Relaxed crystal structures

Ni3IrGe4 (P21/m), relaxed in r2SCAN:
{"group": "P2_1/m", "cell": {"a": 5.347, "b": 3.494, "c": 11.917, "beta": 90.04}, "sites": [["Ir", "2e", 0.0023, 0.25, 0.157], ["Ni", "2e", 0.0025, 0.25, 0.6482], ["Ni", "2e", 0.5055, 0.25, 0.1025], ["Ni", "2e", 0.5053, 0.25, 0.5936], ["Ge", "2e", 0.1976, 0.25, 0.9605], ["Ge", "2e", 0.1887, 0.25, 0.4589], ["Ge", "2e", 0.6876, 0.25, 0.3019], ["Ge", "2e", 0.6847, 0.25, 0.7853]]}

NiZr2Te2 (P-3m1), relaxed in LDA:
{"group": "P-3m1", "cell": {"a": 3.675, "c": 9.864}, "sites": [["Ni", "1a", 0, 0, 0], ["Zr", "2d", "1/3", "2/3", 0.1468], ["Te", "2d", "2/3", "1/3", 0.3448]]}

Ni3SiTe5 (P31m), relaxed in LDA:
{"group": "P31m", "cell": {"a": 6.493, "c": 5.076}, "sites": [["Si", "1a", 0, 0, 0.18], ["Te", "2b", "1/3", "2/3", 0.2616], ["Ni", "3c", 0.3329, 0, 0.0099], ["Te", "3c", 0.6758, 0, 0.753]]}

Ni9Pt4SiTe25 (P3), relaxed in r2SCAN:
{"group": "P3", "cell": {"a": 14.121, "c": 5.434}, "sites": [["Si", "1a", 0, 0, 0.1481], ["Pt", "3d", 0.128, 0.179, -0.0002], ["Pt", "1c", "2/3", "1/3", 0.0019], ["Ni", "3d", 0.3583, 0.1024, 0.001], ["Ni", "3d", 0.5877, 0.024, -0.0007], ["Ni", "3d", 0.2844, 0.7956, 0.0002], ["Te", "3d", 0.2349, 0.9231, 0.244], ["Te", "3d", 0.4631, 0.845, 0.2367], ["Te", "3d", 0.9213, 0.6873, 0.2428], ["Te", "3d", 0.6141, 0.4663, 0.2446], ["Te", "3d", 0.8686, 0.8163, 0.7447], ["Te", "3d", 0.6289, 0.8929, 0.7437], ["Te", "3d", 0.4094, 0.9747, 0.7691], ["Te", "3d", 0.7191, 0.2008, 0.7577], ["Te", "1b", "1/3", "2/3", 0.7694]]}

Ni9GeIr4Te25 (P3), relaxed in r2SCAN:
{"group": "P3", "cell": {"a": 14.064, "c": 5.521}, "sites": [["Ge", "1a", 0, 0, 0.1412], ["Ir", "3d", 0.1321, 0.1842, -0.0063], ["Ir", "1c", "2/3", "1/3", 0.0114], ["Ni", "3d", 0.3585, 0.1024, 0.0047], ["Ni", "3d", 0.5876, 0.0236, -0.0001], ["Ni", "3d", 0.2851, 0.7959, -0.0028], ["Te", "3d", 0.2321, 0.9224, 0.2361], ["Te", "3d", 0.4641, 0.8443, 0.2299], ["Te", "3d", 0.9221, 0.6894, 0.2346], ["Te", "3d", 0.6139, 0.4649, 0.2449], ["Te", "3d", 0.8683, 0.8159, 0.7504], ["Te", "3d", 0.6306, 0.8933, 0.7471], ["Te", "3d", 0.4092, 0.976, 0.7774], ["Te", "3d", 0.7182, 0.2026, 0.7706], ["Te", "1b", "1/3", "2/3", 0.7656]]}

Ni9Pd4SiTe25 (P3), relaxed in r2SCAN:
{"group": "P3", "cell": {"a": 14.145, "c": 5.365}, "sites": [["Si", "1a", 0, 0, 0.1479], ["Pd", "3d", 0.1294, 0.1808, -0.0006], ["Pd", "1c", "2/3", "1/3", 0], ["Ni", "3d", 0.3584, 0.1023, 0.0018], ["Ni", "3d", 0.5874, 0.0236, -0.0011], ["Ni", "3d", 0.2844, 0.7956, 0.0005], ["Te", "3d", 0.2362, 0.9237, 0.2473], ["Te", "3d", 0.4636, 0.8453, 0.2403], ["Te", "3d", 0.9201, 0.6861, 0.2487], ["Te", "3d", 0.6134, 0.4667, 0.2446], ["Te", "3d", 0.8689, 0.8163, 0.7462], ["Te", "3d", 0.6272, 0.8925, 0.7422], ["Te", "3d", 0.4087, 0.9747, 0.7633], ["Te", "3d", 0.7193, 0.1992, 0.7551], ["Te", "1b", "1/3", "2/3", 0.7687]]}

Ni10Pt6SiTe31 (P3m1), relaxed in r2SCAN:
{"group": "P3m1", "cell": {"a": 15.721, "c": 5.442}, "sites": [["Si", "1a", 0, 0, 0.1415], ["Pt", "3d", 0.0829, 0.9171, -0.0046], ["Pt", "3d", 0.5819, 0.4181, 0.0017], ["Ni", "3d", 0.834, 0.166, -0.0033], ["Ni", "1b", "1/3", "2/3", 0.0027], ["Ni", "6e", 0.0853, 0.4182, -0.0002], ["Te", "6e", 0.2531, 0.0002, 0.2391], ["Te", "3d", 0.2499, 0.7501, 0.2372], ["Te", "3d", 0.7534, 0.2466, 0.2477], ["Te", "3d", 0.4963, 0.5037, 0.2472], ["Te", "3d", 0.9148, 0.0852, 0.7407], ["Te", "1c", "2/3", "1/3", 0.7457], ["Te", "3d", 0.4161, 0.5839, 0.7694], ["Te", "3d", 0.1722, 0.8278, 0.7441], ["Te", "6e", 0.9213, 0.5894, 0.7581]]}

Ni2ReTe6 (P-31m), relaxed in LDA:
{"group": "P-31m", "cell": {"a": 6.599, "c": 5.369}, "sites": [["Re", "1a", 0, 0, 0], ["Ni", "2c", "1/3", "2/3", 0], ["Te", "6k", 0.3403, 0, 0.2514]]}

Ni2OsTe6 (P-31m), relaxed in LDA:
{"group": "P-31m", "cell": {"a": 6.65, "c": 5.215}, "sites": [["Os", "1a", 0, 0, 0], ["Ni", "2c", "1/3", "2/3", 0], ["Te", "6k", 0.3402, 0, 0.2494]]}

Ni10Ir5OsTe32 (C2/m), relaxed in r2SCAN:
{"group": "C2/m", "cell": {"a": 27.042, "b": 15.713, "c": 5.47, "beta": 90.57}, "sites": [["Os", "2a", 0, 0, 0], ["Ir", "2b", 0, 0.5, 0], ["Ir", "4e", 0.25, 0.25, 0], ["Ir", "4i", 0.2499, 0, 0.0009], ["Ni", "4g", 0, 0.2504, 0], ["Ni", "8j", 0.1246, 0.1261, 0.0032], ["Ni", "8j", 0.1243, 0.3743, 0.0031], ["Te", "4i", 0.0855, 0, 0.2384], ["Te", "4i", 0.3363, 0, 0.2278], ["Te", "4i", 0.5856, 0, 0.2391], ["Te", "4i", 0.8368, 0, 0.2268], ["Te", "8j", 0.2089, 0.1252, 0.2536], ["Te", "8j", 0.4591, 0.1269, 0.2424], ["Te", "8j", 0.7088, 0.1251, 0.2522], ["Te", "8j", 0.9596, 0.1266, 0.2433], ["Te", "8j", 0.0834, 0.2496, 0.2255], ["Te", "8j", 0.3356, 0.2497, 0.2326]]}

Ni10Co5OsTe32 (C2/m), relaxed in r2SCAN:
{"group": "C2/m", "cell": {"a": 26.647, "b": 15.41, "c": 5.525, "beta": 90.48}, "sites": [["Os", "2a", 0, 0, 0], ["Co", "2b", 0, 0.5, 0], ["Co", "4e", 0.25, 0.25, 0], ["Co", "4i", 0.2502, 0, 0.0029], ["Ni", "4g", 0, 0.2524, 0], ["Ni", "8j", 0.1263, 0.1261, 0.0029], ["Ni", "8j", 0.1251, 0.3753, 0.0003], ["Te", "4i", 0.0859, 0, 0.2422], ["Te", "4i", 0.333, 0, 0.2296], ["Te", "4i", 0.583, 0, 0.2335], ["Te", "4i", 0.8331, 0, 0.2232], ["Te", "8j", 0.2113, 0.1253, 0.2395], ["Te", "8j", 0.4594, 0.1221, 0.2364], ["Te", "8j", 0.7105, 0.1248, 0.2358], ["Te", "8j", 0.9582, 0.1275, 0.2431], ["Te", "8j", 0.0838, 0.2498, 0.2262], ["Te", "8j", 0.3323, 0.2493, 0.2288]]}

Ni10Ir5OsTe32 (C2), relaxed in r2SCAN:
{"group": "C2", "cell": {"a": 27.127, "b": 15.681, "c": 5.487, "beta": 90.19}, "sites": [["Os", "2a", 0, -0.0032, 0], ["Ir", "2a", 0, 0.2525, 0], ["Ir", "4c", 0.1241, 0.6243, -0.0007], ["Ir", "4c", 0.2486, 0.2515, -0.0007], ["Ni", "2a", 0, 0.4999, 0], ["Ni", "2a", 0, 0.7495, 0], ["Ni", "4c", 0.1251, 0.1245, -0.0011], ["Ni", "4c", 0.1251, 0.3753, -0.0012], ["Ni", "4c", 0.1258, 0.8755, 0.0008], ["Ni", "4c", 0.2494, 0.0006, 0.0006], ["Te", "4c", 0.0843, 0.001, 0.2384], ["Te", "4c", 0.0854, 0.2488, 0.2315], ["Te", "4c", 0.0824, 0.4968, 0.2361], ["Te", "4c", 0.083, 0.754, 0.2326], ["Te", "4c", 0.3321, -0.0019, 0.2344], ["Te", "4c", 0.3332, 0.251, 0.2471], ["Te", "4c", 0.334, 0.5002, 0.2216], ["Te", "4c", 0.3363, 0.75, 0.2375], ["Te", "4c", 0.2084, 0.1233, 0.2377], ["Te", "4c", 0.2075, 0.3795, 0.2359], ["Te", "4c", 0.2091, 0.6249, 0.2473], ["Te", "4c", 0.208, 0.8766, 0.2397], ["Te", "4c", 0.4608, 0.1246, 0.2363], ["Te", "4c", 0.4571, 0.3716, 0.2361], ["Te", "4c", 0.459, 0.6242, 0.25], ["Te", "4c", 0.4575, 0.8788, 0.2375]]}

Ni10Ir5OsTe32 (C2), relaxed in r2SCAN:
{"group": "C2", "cell": {"a": 27.223, "b": 15.51, "c": 5.543, "beta": 91.05}, "sites": [["Os", "2a", 0, 0.0182, 0], ["Ir", "2a", 0, 0.2337, 0], ["Ir", "2a", 0, 0.4944, 0], ["Ir", "2a", 0, 0.7531, 0], ["Ir", "4c", 0.2521, 0.2505, 0.0001], ["Ni", "4c", 0.1286, 0.1245, -0.0048], ["Ni", "4c", 0.1252, 0.373, -0.0023], ["Ni", "4c", 0.1241, 0.6238, 0.0004], ["Ni", "4c", 0.1247, 0.8778, -0.0006], ["Ni", "4c", 0.2516, -0.0002, 0.0001], ["Te", "4c", 0.0854, 0.0041, 0.2341], ["Te", "4c", 0.0867, 0.2461, 0.2267], ["Te", "4c", 0.0852, 0.4977, 0.2329], ["Te", "4c", 0.0859, 0.7515, 0.2284], ["Te", "4c", 0.3353, -0.0006, 0.2221], ["Te", "4c", 0.3379, 0.25, 0.2336], ["Te", "4c", 0.3319, 0.4989, 0.2233], ["Te", "4c", 0.3331, 0.7505, 0.2388], ["Te", "4c", 0.2115, 0.1229, 0.2398], ["Te", "4c", 0.209, 0.3758, 0.2402], ["Te", "4c", 0.2075, 0.6225, 0.2403], ["Te", "4c", 0.2087, 0.8792, 0.2389], ["Te", "4c", 0.4602, 0.1237, 0.2468], ["Te", "4c", 0.4602, 0.3821, 0.2404], ["Te", "4c", 0.4514, 0.6234, 0.2714], ["Te", "4c", 0.4591, 0.8671, 0.2409]]}
